Relaxed surfaces of CaNi4P3 (P4/mmm)

Miller indices refer to the conventional cell with roughly a = 3.8 Å, c = 7.3 Å. A slab's termination, or an adsorbate's site, needn't be the most stable one. Unless it was free, the lattice is the bulk crystal's, which may come from another functional.

A (102) slab (3 Ca, 12 Ni and 9 P atoms), relaxed in r2SCAN:
24
Lattice="3.8221 0 0 0 10.5065 0 0 0 22.1058" pbc="T T F"
P 1.911 9.79 7.871
Ni 1.911 1.434 7.964
Ca 0 7.69 8.166
Ni 0 4.573 8.355
P 0 2.368 8.562
Ni 0 0.109 8.808
P 1.911 5.548 8.774
Ni 1.911 3.351 9.41
Ni 1.911 9.368 10.061
P 1.911 7.156 10.484
Ni 0 1.946 10.761
Ca 0 4.945 11.053
P 0 10.198 11.053
Ni 0 7.944 11.345
P 1.911 2.734 11.622
Ni 1.911 0.522 12.045
Ni 1.911 6.538 12.696
P 1.911 4.341 13.332
Ni 0 9.781 13.298
P 0 7.522 13.544
Ni 0 5.317 13.751
Ca 0 2.2 13.94
Ni 1.911 8.456 14.142
P 1.911 0.1 14.234

A (102) slab with CO added as an adsorbate (1 C, 6 Ca, 24 Ni, 1 O and 18 P atoms), relaxed in r2SCAN with the first 26 atoms held:
50
Lattice="7.6441 0 0 0 10.5065 0 0 0 22.1058" pbc="T T F"
P 1.911 9.79 6.621
P 5.733 9.79 6.621
Ni 1.911 1.434 6.714
Ni 5.733 1.434 6.714
Ca 0 7.69 6.916
Ca 3.822 7.69 6.916
Ni 0 4.573 7.105
Ni 3.822 4.573 7.105
P 0 2.368 7.312
P 3.822 2.368 7.312
P 1.911 5.548 7.524
P 5.733 5.548 7.524
Ni 0 0.109 7.558
Ni 3.822 0.109 7.558
Ni 1.911 3.351 8.16
Ni 5.733 3.351 8.16
Ni 1.911 9.368 8.811
Ni 5.733 9.368 8.811
P 1.911 7.156 9.234
P 5.733 7.156 9.234
Ni 0 1.946 9.511
Ni 3.822 1.946 9.511
Ca 0 4.945 9.803
Ca 3.822 4.945 9.803
P 0 10.198 9.803
P 3.822 10.198 9.803
Ni 0 7.942 10.101
Ni 3.822 7.952 10.084
P 1.912 2.747 10.364
P 5.732 2.747 10.364
Ni 1.912 0.535 10.79
Ni 5.732 0.535 10.79
Ni 1.87 6.524 11.438
Ni 5.773 6.524 11.438
P 1.907 4.347 12.036
P 5.736 4.347 12.036
Ni 0 9.797 12.041
Ni 3.822 9.796 12.041
P 0 7.516 12.31
P 3.822 7.52 12.282
Ni 3.822 5.33 12.47
Ca 0 2.226 12.722
Ca 3.822 2.218 12.689
Ni 0 5.305 12.837
Ni 1.912 8.469 12.846
Ni 5.732 8.47 12.845
P 1.911 0.11 12.979
P 5.733 0.11 12.979
C 0 5.309 14.598
O 0 5.299 15.745
